Relaxed structures: Al3Co on amorphous Al2O3

The learned potential PET-MAD made the oxide and the electrode by melting and quenching. DFT then relaxed the atoms toward forces of 0.1 eV/Å.

A periodic stack of oxide and electrode (Al118Co20O87), relaxed in r2SCAN:
225
Lattice="10.5 0 0 0 10.5 0 0 0 27.0244" pbc="T T T"
O 7.339 8.465 0.127
Al 9.799 3.233 0.482
O 1.652 5.859 0.58
O 6.757 5.915 0.716
Al 0.009 6.241 0.766
O 8.886 1.809 1.162
O 1.088 3.092 1.159
O 6.353 3.367 1.348
O 3.856 4.479 1.29
O 4.293 1.625 1.371
O 9.672 4.805 1.423
Al 7.098 1.721 1.473
O 2.114 9.456 1.456
Al 9.702 0.279 1.619
O 6.467 0.082 1.69
Al 4.703 10.288 1.688
Al 7.058 8.928 1.867
Al 2.554 5.442 1.989
O 10.487 7.559 1.985
O 5.24 8.511 2.03
Al 4.75 3.167 2.076
O 0.599 0.957 2.378
Al 6.708 5.911 2.502
Al 1.517 8.216 2.519
O 8.784 9.502 2.458
O 2.797 7.063 2.767
O 7.526 7.433 2.804
Al 1.137 2.779 2.914
Al 2.07 0.222 3.04
Al 9.323 4.619 3.135
O 7.239 1.909 3.298
O 7.605 4.622 3.311
Al 4.436 7.559 3.281
Al 9.181 7.794 3.259
O 3.816 10.384 3.257
O 1.866 4.53 3.363
O 5.201 5.979 3.385
O 10.091 3.178 3.759
O 5.102 3.364 3.775
O 2.236 1.81 3.91
O 9.677 6.106 3.872
O 1.215 9.337 3.907
Al 6.86 3.397 4.379
Al 7.558 0.912 4.719
O 4.446 8.441 4.819
O 9.34 0.511 4.881
Al 4.641 4.703 4.873
Al 4.496 10.212 4.909
O 9.494 8.172 5.024
Al 2.091 5.042 5.139
O 6.128 0.131 5.166
Al 9.714 2.244 5.244
Al 10.428 9.635 5.153
O 3.541 6.062 5.326
O 7.999 2.539 5.531
O 3.199 3.697 5.565
Al 9.833 6.452 5.589
Al 2.544 2.064 5.666
O 6.204 4.609 5.686
O 3.186 0.382 6.017
O 0.85 5.796 5.998
O 0.761 2.351 6.072
Al 4.152 7.431 6.22
O 8.676 5.623 6.617
O 0.56 9.766 6.754
Al 6.9 5.653 6.991
O 5.678 7.027 6.976
O 3.076 8.351 7.253
Al 2.24 9.949 7.403
Al 0.92 2.758 7.835
Al 9.18 4.745 8.307
Al 10.038 9.731 8.385
Al 5.587 1.87 8.773
Al 3.351 3.181 8.795
Al 5.59 7.12 8.839
Al 2.734 7.63 8.934
Al 8.134 1.028 9.209
Al 5.761 4.426 9.197
Al 1.407 0.869 9.541
Al 1.433 4.985 9.49
Co 7.574 6.034 9.504
Co 10.052 2.872 9.57
Al 10.108 7.229 9.653
Al 7.794 8.59 9.689
Co 3.709 5.601 9.782
Co 1.093 9.003 9.973
Al 5.584 10.124 10.092
Al 7.91 3.607 10.523
Co 9.844 5.168 10.578
Co 3.667 1.563 10.672
Co 4.566 8.063 10.703
Al 3.085 9.78 10.826
Al 1.438 2.705 11.237
Al 5.591 6.01 11.285
Al 9.567 1.399 11.407
Al 3.776 3.871 11.444
Al 2.559 6.939 11.391
Al 5.895 1.885 11.499
Co 7.609 10.493 11.51
Al 9.88 9.299 11.684
Al 8.161 6.387 11.762
Co 1.288 0.409 11.926
Co 1.486 4.879 11.95
Al 6.598 8.595 12.271
Al 0.076 6.7 12.468
Co 4.802 10.165 12.483
Al 9.644 3.973 12.569
Co 7.844 2.267 12.834
Al 3.258 1.401 13.015
Al 6.69 4.205 13.192
Al 4.303 7.737 13.193
Al 1.933 8.98 13.232
Co 6.476 6.533 13.406
Co 8.739 8.202 13.565
Co 2.261 6.458 13.7
Al 8.761 0.193 13.791
Al 0.574 1.649 13.833
Al 2.398 3.927 13.9
Al 6.125 1.089 14.011
Al 4.593 5.379 14.351
Co 0.2 4.994 14.468
Al 8.441 5.975 14.636
Al 4.221 9.837 14.811
Al 8.8 3.069 14.875
Al 0.3 7.407 14.904
Al 6.713 8.222 14.986
Co 6.196 3.146 15.289
Co 2.528 8.207 15.62
Al 1.152 10.06 15.644
Al 4.066 2.022 15.866
Al 9.007 9.172 15.926
Co 10.026 1.172 16.024
Al 0.812 3.255 15.989
Al 2.216 5.729 16.012
Co 6.332 5.92 15.972
Al 4.602 7.398 16.483
Al 7.453 1.535 16.635
Al 4.781 4.44 16.9
Al 10.014 5.515 16.912
Al 7.457 4.265 17.061
Al 6.081 9.857 17.086
Al 3.38 9.852 17.295
Al 7.355 7.305 17.515
Al 1.246 7.784 17.524
Al 1.579 1.254 17.601
Al 9.454 2.887 17.842
Al 2.563 3.756 17.955
Al 9.43 0.099 18.09
Al 9.525 8.033 18.701
O 9.884 3.219 19.592
Al 0.925 2.273 19.819
O 2.027 3.765 19.761
Al 8.528 3.918 20.566
O 7.002 4.682 20.57
O 9.36 7.752 20.567
O 3.577 8.635 20.617
O 6.723 9.717 20.596
O 6.07 7.268 20.781
Al 7.644 8.139 20.791
Al 2.284 5.026 20.903
O 1.51 6.635 21.01
Al 5.194 8.847 21.031
O 8.146 2.246 21.152
Al 5.711 5.588 21.22
O 0.541 1.246 21.306
Al 7.097 0.799 21.354
O 3.955 5.278 21.372
O 9.694 5.047 21.584
Al 10.329 6.739 21.599
Al 2.639 7.833 21.795
Al 9.501 1.587 22.071
O 5.686 1.222 22.173
O 8.551 0.149 22.357
Al 1.501 0.332 22.537
O 1.554 9.044 22.491
O 1.768 4.5 22.58
O 2.878 1.245 22.658
O 7.75 8.031 22.677
O 5.28 8.85 22.799
Al 0.063 4.389 23.006
Al 4.382 1.825 23.104
O 5.948 5.694 23.074
O 9.96 2.768 23.251
Al 3.357 5.077 23.263
O 3.229 6.979 23.275
O 4.46 3.573 23.416
O 10.469 7.097 23.386
Al 6.298 7.382 23.591
Al 8.277 9.464 23.577
O 0.531 0.052 24.065
Al 5.984 4.178 24.064
Al 0.752 8.688 24.078
O 7.239 2.957 24.163
Al 5.276 9.762 24.294
O 9.59 4.9 24.402
O 6.977 10.134 24.543
O 4.755 0.933 24.681
Al 9.189 6.6 24.712
Al 9.029 3.167 24.82
O 9.381 8.752 24.761
O 3.083 5.335 25.019
O 7.377 6.804 25.01
O 5.201 8.102 25.034
O 8.839 1.326 25.144
Al 7.094 1.351 25.068
Al 3.459 7.146 25.139
O 2.113 8.476 25.429
Al 10.457 0.778 25.617
O 5.651 4.442 25.781
O 0.189 2.697 25.929
O 3.434 2.902 26.243
O 1.662 0.735 26.373
O 8.434 3.771 26.443
O 9.709 6.988 26.428
Al 4.562 1.447 26.515
Al 3.966 4.774 26.468
Al 6.161 7.17 26.485
Al 8.973 8.635 26.515
O 6.356 1.613 26.618
Al 1.812 2.47 26.702
O 4.396 6.601 26.655
Al 2.449 9.709 26.765
O 4.151 10.17 26.918
Al 6.893 4.312 27.014
O 9.894 10.067 26.985

A periodic stack of oxide and electrode (Al118Co20O87), relaxed in r2SCAN:
225
Lattice="10.5 0 0 0 10.5 0 0 0 27.596" pbc="T T T"
O 2.702 7.885 0.198
O 6.116 3.333 0.256
Al 5.806 1.58 0.431
O 3.493 4.137 0.388
O 6.307 5.833 0.36
O 4.047 1.167 0.49
O 9.075 4.797 0.453
Al 2.966 5.99 0.534
Al 0.369 0.539 0.58
Al 3.552 9.783 0.584
Al 2.924 2.506 0.867
Al 7.338 4.503 0.938
O 1.172 6.109 0.93
O 1.71 9.923 1.004
Al 5.806 7.461 1.123
Al 1.246 8.065 1.213
O 9.908 8.242 1.398
O 4.99 9.223 1.539
Al 10.207 5.455 1.661
O 4.269 6.493 1.777
O 10.127 1.307 1.955
O 6.264 1.179 2.102
O 2.402 2.452 2.588
O 6.779 7.765 2.568
O 7.42 4.105 2.655
Al 6.344 9.857 2.658
O 0.264 4.189 2.798
O 9.145 6.32 2.817
O 2.089 7.685 2.8
O 8.167 9.882 2.757
Al 0.619 2.446 2.865
Al 8.828 8.187 3.054
Al 6.58 2.581 3.19
Al 3.463 6.538 3.34
Al 9.143 0.645 3.587
O 2.764 4.987 3.747
Al 8.201 5.238 3.932
O 5.041 2.931 4.009
O 7.94 1.93 4.072
Al 3.167 3.231 4.125
O 10.315 9.16 4.094
Al 1.246 8.193 4.192
O 0.123 1.51 4.26
Al 6.274 7.561 4.304
Al 0.855 4.912 4.433
O 5.934 9.455 4.38
O 6.618 5.773 4.635
O 4.385 7.271 4.735
O 8.081 7.821 4.689
O 1.06 6.633 5.031
O 9.558 4.883 5.054
O 1.563 3.419 5.157
O 2.351 9.123 5.15
O 3.468 1.704 5.484
O 8.798 0.216 5.627
Al 0.607 2.094 5.848
Al 5.059 2.501 5.829
Al 8.059 1.902 5.904
Al 10.261 9.836 5.872
Al 2.83 0.152 5.983
Al 3.525 8.107 6.103
Al 5.972 9.993 6.091
O 6.295 1.252 6.206
O 7.547 3.677 6.16
Al 6.388 5.012 6.287
O 1.113 0.461 6.427
Al 8.261 7.798 6.406
O 4.922 4.095 6.456
O 9.654 2.578 6.63
O 4.249 9.695 6.584
O 10.007 8.228 6.678
Al 9.184 4.324 6.812
Al 0.713 6.868 6.78
O 6.819 8.691 6.947
O 7.569 6.263 7.065
O 2.299 7.496 7.283
O 0.178 5.325 7.394
Al 6.767 7.347 8.505
Al 2.18 7.838 9.141
Al 0.278 5 9.234
Al 8.213 4.031 9.471
Al 5.503 5.298 9.816
Al 3.054 2.913 9.911
Al 8.271 9.155 9.944
Al 8.308 1.289 10.043
Al 4.612 7.915 10.02
Al 6.021 2.636 10.111
Al 0.398 2.32 10.292
Al 3.037 10.171 10.35
Al 2.862 5.509 10.422
Al 8.851 6.609 10.368
Al 0.487 9.074 10.679
Al 5.984 10.4 10.709
Co 0.721 6.668 10.847
Co 4.32 1.441 11.242
Co 7.219 5.116 11.436
Al 6.671 7.71 11.721
Al 8.785 3.201 11.947
Co 4.737 6.316 11.884
Al 0.832 4.489 12.048
Al 2.681 7.692 11.957
Co 8.998 8.343 12.141
Al 9.874 0.379 12.223
Co 4.502 9.173 12.179
Co 6.974 1.635 12.266
Al 2.485 2.311 12.494
Co 1.891 10.364 12.468
Al 5.497 3.478 12.57
Al 9.132 6 12.956
Al 7.388 9.979 13.024
Al 3.26 5.024 13.12
Al 0.6 8.402 13.26
Al 4.964 0.612 13.465
Al 6.312 5.852 13.573
Co 7.692 3.969 13.858
Co 8.748 1.513 14.003
Al 4.374 7.521 14.016
Al 0.83 1.271 14.24
Al 10.002 3.655 14.303
Co 1.831 3.72 14.522
Al 2.957 9.732 14.564
Co 6.236 2.214 14.653
Al 1.182 6.168 14.749
Co 9.687 7.45 14.832
Al 9.392 9.843 14.772
Al 3.949 2.693 14.861
Al 7.397 8.099 15.007
Al 8.232 5.649 15.512
Al 5.966 4.332 15.577
Al 7.083 0.28 15.792
Al 3.45 5.333 15.798
Co 5.679 6.628 15.803
Al 8.169 2.807 16.034
Co 4.464 0.666 16.114
Co 3.103 7.701 16.218
Al 0.844 8.476 16.194
Co 10.454 2.265 16.258
Al 5.129 8.899 16.269
Al 2.233 1.761 16.608
Al 0.945 4.244 16.864
Co 8.951 8.89 16.909
Al 5.788 2.349 17.134
Al 10.378 0.183 17.327
Al 9.839 6.733 17.364
Al 2.842 9.768 17.436
Al 7.13 7.29 17.694
Co 8.155 1.116 17.876
Al 1.907 6.42 17.876
Al 4.512 6.671 17.911
Co 5.993 4.774 17.98
Al 3.697 3.959 18.167
Al 8.372 4.784 18.234
Al 5.91 0.013 18.3
Al 9.877 2.602 18.608
Al 3.71 1.367 18.802
Al 8.256 9.601 19
Al 7.14 2.688 19.32
O 0.369 2.089 20.071
Al 5.852 4.808 20.308
O 3.535 8.048 20.441
Al 10.147 0.552 20.693
O 8.871 9.757 20.682
O 6.549 6.508 20.802
O 6.345 3.05 20.947
O 1.601 4.523 20.925
Al 4.911 7.231 21.104
O 0.706 9.562 21.09
O 4.383 5.378 21.232
Al 2.209 8.662 21.333
O 9.592 6.831 21.399
Al 0.514 5.779 21.506
Al 0.625 2.979 21.633
Al 3.149 4.214 21.869
Al 9.718 8.641 21.88
Al 7.848 6.665 21.984
O 1.642 7.07 22.101
O 9.873 1.59 22.232
O 5.377 8.569 22.243
O 2.219 2.61 22.345
O 7.093 0.58 22.434
Al 5.933 2.041 22.49
O 10.394 4.413 22.654
O 8.091 8.291 22.662
O 4.551 3.191 22.931
Al 6.814 9.403 22.934
O 2.659 9.527 22.866
O 7.365 5.561 23.155
O 4.565 0.703 23.276
Al 8.436 1.442 23.276
O 3.01 5.079 23.526
Al 4.356 9.319 23.51
Al 3.211 1.789 23.551
O 7.242 2.759 23.617
O 10.452 8.93 23.577
Al 2.35 6.669 23.664
Al 1.399 9.851 24.062
Al 7.223 4.377 24.33
O 3.645 7.702 24.325
Al 4.201 4.136 24.404
Al 10.354 4.788 24.351
O 1.749 0.997 24.547
O 0.755 6.318 24.524
O 6.002 9.329 24.537
O 8.786 0.646 24.744
Al 0.058 7.885 25.05
O 3.256 2.846 25.15
O 8.772 4.601 25.197
O 5.661 4.47 25.33
O 1.606 8.722 25.475
O 0.501 3.653 25.615
Al 1.674 2.331 25.735
Al 3.254 7.905 26.072
O 9.412 7.641 26.242
Al 6.044 9.479 26.275
Al 8.404 0.888 26.378
O 3.861 6.137 26.549
Al 9.471 3.809 26.611
O 4.289 9.325 26.551
O 6.648 0.588 26.807
O 8.771 2.374 27.104
Al 5.086 4.779 27.073
O 9.492 10.275 27.29
O 1.477 1.899 27.466
O 7.002 8.478 27.466
Al 8.857 8.588 27.538

A periodic stack of oxide and electrode (Al118Co20O87), relaxed in r2SCAN:
225
Lattice="10.5 0 0 0 10.5 0 0 0 27.3814" pbc="T T T"
O 6.91 4.145 0.15
O 5.76 10.244 0.268
Al 5.226 4.088 0.373
O 7.526 8.208 0.369
O 0.499 1.679 0.478
Al 0.756 3.429 0.588
O 4.57 7.626 0.612
Al 2.498 5.402 0.68
O 0.521 9.593 0.936
Al 5.54 1.239 1.005
Al 7.962 3.468 1.304
O 9.728 3.963 1.351
O 7.233 1.789 1.604
O 2.303 3.778 1.59
O 1.601 6.6 1.649
Al 0.29 7.902 1.571
Al 0.698 0.57 1.892
Al 7.633 7.854 2.101
O 4.997 4.154 2.222
O 9.205 7.031 2.18
O 4.471 1.497 2.441
Al 4.56 7.571 2.357
Al 9.466 5.301 2.597
O 6.233 6.855 2.591
Al 3.573 3.061 2.69
O 7.836 4.561 2.748
Al 7.929 0.633 2.752
O 9.691 0.799 2.776
O 4.207 9.131 2.865
O 1.994 0.766 2.963
Al 6.212 5.152 3.116
O 7.583 9.396 3.063
Al 3.567 0.127 3.241
O 3.594 6.402 3.361
Al 1.725 6.601 3.442
O 0.815 8.185 3.444
O 0.277 5.447 3.742
O 7.887 1.334 4.403
O 3.227 3.07 4.452
Al 9.694 0.971 4.561
O 6.244 5.026 4.858
Al 7.807 9.102 4.916
O 4.104 0.27 4.966
O 7.726 7.423 5.12
Al 0.438 8.711 5.138
O 9.48 9.783 5.082
O 1.97 6.408 5.228
Al 3.729 6.474 5.221
O 0.032 2.221 5.273
O 4.775 7.762 5.504
Al 3.964 1.853 5.595
Al 0.234 5.785 5.569
O 9.075 4.951 5.768
Al 7.574 5.881 5.825
O 6.59 10.105 5.83
Al 4.88 9.414 5.899
Al 7.068 1.401 5.993
O 5.595 2.473 6.038
Al 2.463 3.865 5.993
O 1.656 9.487 6.046
O 3.913 4.937 6.198
O 10.268 7.398 6.176
Al 9.792 3.378 6.301
Al 5.553 4.269 6.319
O 0.868 4.356 6.451
O 2.905 2.369 6.884
O 8.284 2.457 6.853
O 6.722 5.182 7.294
O 4.062 9.511 7.462
Al 2.251 9.265 7.649
Al 9.985 7.776 7.944
Al 8.33 2.052 8.638
Al 2.696 2.094 8.685
Al 7.177 5.433 9.06
Al 4.792 9.152 9.07
Al 1.807 7.087 9.248
Al 7.395 8.218 9.278
Al 9.49 10.144 9.311
Al 6.731 0.301 9.565
Al 9.985 5.831 9.693
Al 0.292 2.446 9.773
Al 1.701 10.478 9.943
Al 3.735 3.981 10.075
Al 4.873 6.655 10.144
Al 6.206 2.849 10.606
Al 4.19 0.785 10.689
Al 8.71 3.755 10.652
Co 2.867 5.951 11.027
Co 8.032 9.656 11.188
Al 3.017 8.307 11.293
Al 8.757 7.415 11.503
Co 0.607 6.958 11.646
Al 8.974 1.239 11.681
Al 1.071 4.651 11.717
Al 6.623 5.475 11.797
Al 2.138 2.134 11.903
Al 0.171 9.298 11.87
Al 6.251 8.328 11.995
Co 2.367 10.32 12.349
Al 6.543 0.695 12.534
Co 4.696 2.276 12.474
Co 10.365 2.917 12.573
Co 7.631 3.125 12.657
Al 3.709 4.452 12.742
Co 4.717 6.791 12.825
Al 9.005 5.115 12.922
Al 2.291 6.655 13.4
Al 8.279 9.297 13.489
Co 5.84 4.41 13.643
Co 7.484 6.865 13.569
Al 4.051 8.991 13.573
Al 0.471 0.87 13.713
Al 10.143 7.377 13.831
Al 3.463 1.004 14.118
Co 8.53 1.164 14.093
Co 0.461 5.101 14.164
Al 1.724 3.155 14.513
Al 1.684 9.238 14.647
Al 6.477 2.377 14.694
Al 9.314 3.307 14.801
Co 4.155 3.104 14.916
Al 5.928 7.944 15.043
Al 4.507 5.585 15.093
Al 7.317 5.181 15.206
Co 9.904 9.735 15.162
Co 3.376 7.579 15.462
Al 7.153 10.327 15.643
Al 8.545 7.787 15.745
Al 1.991 5.571 15.877
Co 2.035 1.118 16.041
Co 0.484 7.437 16.053
Al 10.049 1.345 16.321
Al 9.791 5.434 16.457
Al 4.706 1.4 16.648
Co 0.635 3.551 16.698
Al 3.428 9.694 16.701
Al 2.923 3.221 17.026
Al 5.545 3.978 17.006
Co 7.899 4.072 17.236
Al 0.768 9.634 17.233
Co 7.034 8.411 17.324
Al 4.898 7.484 17.419
Al 7.274 1.85 17.479
Al 2.266 7.472 17.741
Al 7.213 6.155 17.79
Al 8.673 10.034 17.815
Al 9.554 7.563 18.269
Al 9.683 3.108 18.368
Al 1.392 5.002 18.417
Al 5.82 10.118 18.355
Al 7.605 3.951 19.707
O 9.174 3.027 20.089
O 1.93 4.994 20.132
O 5.556 10.304 20.212
Al 2.609 6.704 20.418
O 6.302 2.939 20.476
O 7.738 5.43 20.842
Al 8.973 6.81 20.827
O 1.145 7.66 20.778
Al 6.516 1.189 20.902
O 1.076 2.329 20.936
O 2.803 10.187 20.942
O 4.146 7.551 20.977
O 10.459 10.494 21.116
Al 1.26 9.323 21.207
Al 4.401 9.3 21.202
Al 9.854 1.833 21.262
O 3.441 2.709 21.326
O 8.171 0.865 21.351
Al 1.989 3.799 21.405
O 8.343 8.318 21.419
Al 2.398 1.293 21.562
O 4.996 5.009 21.776
Al 8.931 9.842 21.831
Al 5.036 3.205 21.863
Al 6.686 5.27 22.244
O 2.553 6.225 22.275
O 5.65 1.498 22.408
O 9.879 6.321 22.383
Al 4.316 6.5 22.631
Al 1.041 7.063 22.713
O 1.153 8.839 22.932
O 4.635 9.21 22.911
O 9.911 2.47 22.971
O 7.121 3.776 23.07
O 6.213 6.737 23.129
O 1.788 0.955 23.208
O 1.822 3.838 23.199
O 9.339 10.078 23.563
O 4.676 3.373 23.771
Al 8.553 3.141 23.877
Al 5.902 2.138 24.029
Al 1.038 2.396 24.041
Al 0.64 10.199 23.983
Al 9.527 6.028 24.12
Al 3.227 4.179 24.307
Al 5.022 9.852 24.427
O 3.839 5.89 24.488
O 0.678 6.525 24.493
Al 6.856 7.618 24.489
O 7.587 1.745 24.634
O 9.216 4.472 24.743
O 6.794 9.447 24.672
Al 8.241 0.085 24.846
O 4.829 1.011 24.982
O 8.536 7.323 24.977
O 0.225 1.246 25.157
O 2.524 2.874 25.383
O 1.055 9.379 25.53
O 4.199 8.853 25.636
O 5.94 7.188 25.906
Al 3.57 1.631 26.116
Al 4.195 6.757 26.089
Al 0.918 6.518 26.197
Al 2.606 9.116 26.311
O 9.084 10.001 26.311
Al 8.863 8.233 26.55
Al 0.393 0.229 26.627
O 2.461 7.279 26.568
O 2.639 0.319 26.831
O 1.169 4.893 26.965
O 4.023 5.214 27.166
O 10.244 7.373 27.197
Al 5.794 8.583 27.153
O 4.691 2.431 27.33

A periodic stack of oxide and electrode (Al118Co20O87), relaxed in r2SCAN:
225
Lattice="10.5 0 0 0 10.5 0 0 0 28.4319" pbc="T T T"
O 7.533 9.984 0.018
Al 3.256 1.75 0.118
O 4.125 3.312 0.148
Al 1.586 5.999 0.347
O 5.22 8.048 0.296
O 4.628 0.463 0.44
Al 8.796 5.748 0.351
O 8.242 4.032 0.591
Al 3.984 9.328 0.554
Al 5.775 3.669 0.681
Al 9.239 10.001 0.787
Al 6.333 0.48 0.866
O 9.38 1.218 0.889
O 7.756 6.94 0.901
O 6.69 2.187 0.985
O 10.425 5.629 0.951
O 1.874 7.595 1.085
O 0.722 9.947 1.23
Al 6.157 6.946 1.437
Al 0.738 1.43 1.455
O 5.333 5.303 1.496
Al 8.484 2.542 1.653
O 2.589 1.774 1.929
O 2.09 5.053 1.903
O 10.418 2.981 2.135
O 3.549 9.387 2.277
Al 0.408 4.646 2.412
Al 3.764 5.225 2.411
O 9.047 9.217 2.392
O 6.315 10.225 2.518
Al 2.529 7.993 2.682
Al 0.2 9.661 2.956
O 6.434 7.601 3.095
O 3.754 6.822 3.217
Al 7.493 9.06 3.212
O 0.334 0.84 3.294
O 7.918 2.244 3.296
Al 4.714 10.195 3.419
Al 3.172 2.419 3.466
O 4.033 4.002 3.598
O 1.174 8.393 3.744
O 4.707 1.431 3.827
Al 10.457 2.463 4.028
O 10.095 4.485 3.974
Al 6.465 2.071 4.289
Al 5.106 7.445 4.316
O 1.724 2.932 4.421
O 4.752 9.062 4.69
O 8.053 9.508 4.815
O 6.13 3.531 5.163
Al 4.69 4.451 5.267
O 1.348 5.943 5.325
O 5.429 6.074 5.337
Al 0.907 7.64 5.439
O 9.665 7.162 5.536
O 9.748 1.778 5.554
Al 9.878 5.311 5.558
Al 1.84 4.273 5.73
Al 8.522 0.493 5.779
O 7.116 1.502 5.875
O 8.216 4.848 6.04
Al 8.525 8.366 6.192
O 3.416 4.138 6.323
Al 6.834 5.899 6.51
Al 7.301 3.302 6.609
O 0.306 4.015 6.59
O 1.14 8.874 6.569
O 7.223 7.511 6.835
O 9.136 9.85 6.997
Al 10.18 2.475 7.184
O 6.216 4.543 7.534
O 0.683 1.158 7.826
Al 0.312 9.836 7.754
O 8.519 2.714 7.87
Al 5.508 4.887 9.151
Al 1.74 1.189 9.372
Al 3.057 3.47 9.547
Al 8.437 3.066 9.702
Al 1.042 5.587 9.918
Al 7.923 6.799 9.887
Al 5.395 7.799 9.969
Al 3.363 9.507 10.231
Al 0.408 9.534 10.386
Co 9.385 5.052 10.58
Al 3.595 5.935 10.62
Al 0.384 3.122 10.747
Al 7.747 9.656 10.867
Co 4.822 3.699 11.195
Al 6.955 4.799 11.237
Al 3.993 1.371 11.315
Al 9.487 1.059 11.626
Al 9.773 7.428 11.56
Co 1.376 0.849 11.746
Co 5.502 9.86 11.71
Al 6.543 1.844 11.841
Al 1.816 7.577 11.811
Al 2.515 3.577 12.136
Co 4.154 7.69 12.195
Al 6.568 7.6 12.28
Al 8.778 3.574 12.594
Al 0.379 5.12 12.641
Co 8.376 6.017 12.745
Al 3.093 9.815 12.804
Al 4.489 5.446 13.106
Co 0.335 2.639 13.213
Co 6.635 4.02 13.382
Al 0.323 9.738 13.383
Al 4.618 2.928 13.553
Al 7.086 10.218 13.599
Co 4.693 0.602 13.896
Co 0.37 7.159 13.915
Al 2.307 1.665 14.055
Co 2.24 4.724 14.227
Al 8.627 7.911 14.161
Al 2.739 7.153 14.257
Al 4.981 8.614 14.336
Al 9.012 1.649 14.486
Co 6.665 1.88 14.535
Al 6.712 6.122 14.499
Al 9.284 5.319 14.797
Co 0.483 0.599 15.352
Co 5.223 4.345 15.412
Al 0.514 3.181 15.553
Al 3.131 10.373 15.621
Al 0.96 8.699 15.82
Co 6.92 8.247 15.919
Al 8.991 9.836 15.884
Al 4.628 2.112 16.023
Al 7.499 3.522 15.97
Al 0.952 5.881 16.067
Al 5.991 10.415 16.053
Al 4.74 6.469 16.156
Al 3.031 4.156 16.417
Co 9.486 7.406 16.467
Co 2.151 1.853 16.833
Co 3.947 8.499 16.816
Co 9.467 4.576 17.001
Al 7.496 6.073 17.122
Al 10.446 1.176 17.602
Co 4.374 0.534 17.711
Al 5.484 4.326 17.926
Al 2.266 7.251 18.114
Al 8.124 8.662 18.087
Al 2.284 10.114 18.085
Al 0.988 3.702 18.184
Al 6.209 1.703 18.411
Al 9.986 6.298 18.494
Al 5.631 9.35 18.546
Al 8.468 3.201 18.612
Al 3.457 2.411 18.658
Al 4.972 6.91 18.743
Al 0.152 8.942 19.003
Al 3.149 4.95 19.321
Al 8.542 0.588 19.385
O 8.968 6.183 20.077
Al 9.579 4.674 20.903
O 0.085 8.662 21.028
O 3.276 4.516 21.12
O 8.644 0.779 21.341
Al 9.51 7.3 21.301
O 0.039 3.209 21.396
Al 1.878 3.286 21.539
O 2.343 1.626 21.661
O 0.046 5.936 21.917
Al 9.076 2.405 22.017
O 5.973 6.098 21.975
O 8.204 4.046 22.064
Al 4.353 5.361 22.228
O 8.133 8.201 22.171
Al 8.484 9.957 22.523
Al 0.841 8.976 22.574
O 2.474 9.526 22.652
O 3.286 6.684 22.84
Al 6.903 4.845 22.924
Al 6.654 7.462 22.891
Al 2.938 0.809 23.036
Al 1.54 6.009 23.006
O 1.768 4.244 23.107
O 5.331 4.072 23.308
O 10.064 9.914 23.397
O 5.423 8.527 23.529
Al 3.588 8.387 23.588
O 0.879 7.557 23.675
O 7.319 10.46 23.748
O 9.117 2.252 23.821
O 3.217 2.29 24.028
O 7.351 6.229 24.066
O 3.961 10.422 24.261
Al 5.706 10.173 24.538
Al 4.816 2.837 24.563
Al 2.328 3.808 24.737
Al 7.884 1.413 24.939
O 9.799 5.356 24.948
O 6.067 1.64 24.984
Al 9.79 3.536 24.997
O 1.948 5.7 25.076
Al 10.114 9.713 25.154
Al 0.449 6.755 25.317
O 3.042 8.257 25.299
Al 8.339 6.566 25.533
O 9.573 7.969 25.456
O 0.918 2.958 25.552
O 3.902 3.914 25.664
O 1.09 10.433 25.771
O 8.692 0.03 25.891
O 8.448 2.894 26.06
Al 3.348 9.958 26.057
O 5.215 9.51 26.22
Al 2.869 6.731 26.283
O 7.264 7.829 26.426
Al 1.475 1.511 26.503
O 4.663 6.459 26.496
O 3.219 1.184 26.706
Al 5.575 7.897 26.895
O 8.496 5.572 27.04
O 1.156 7.202 27.046
Al 8.254 9.176 26.999
Al 7.79 3.966 27.244
Al 4.337 4.668 27.178
O 6.093 4.241 27.44
O 2.814 5.464 27.685
O 2.765 9.283 27.732
O 9.81 8.973 27.886
O 1.388 1.816 28.232
Al 1.107 8.716 28.226
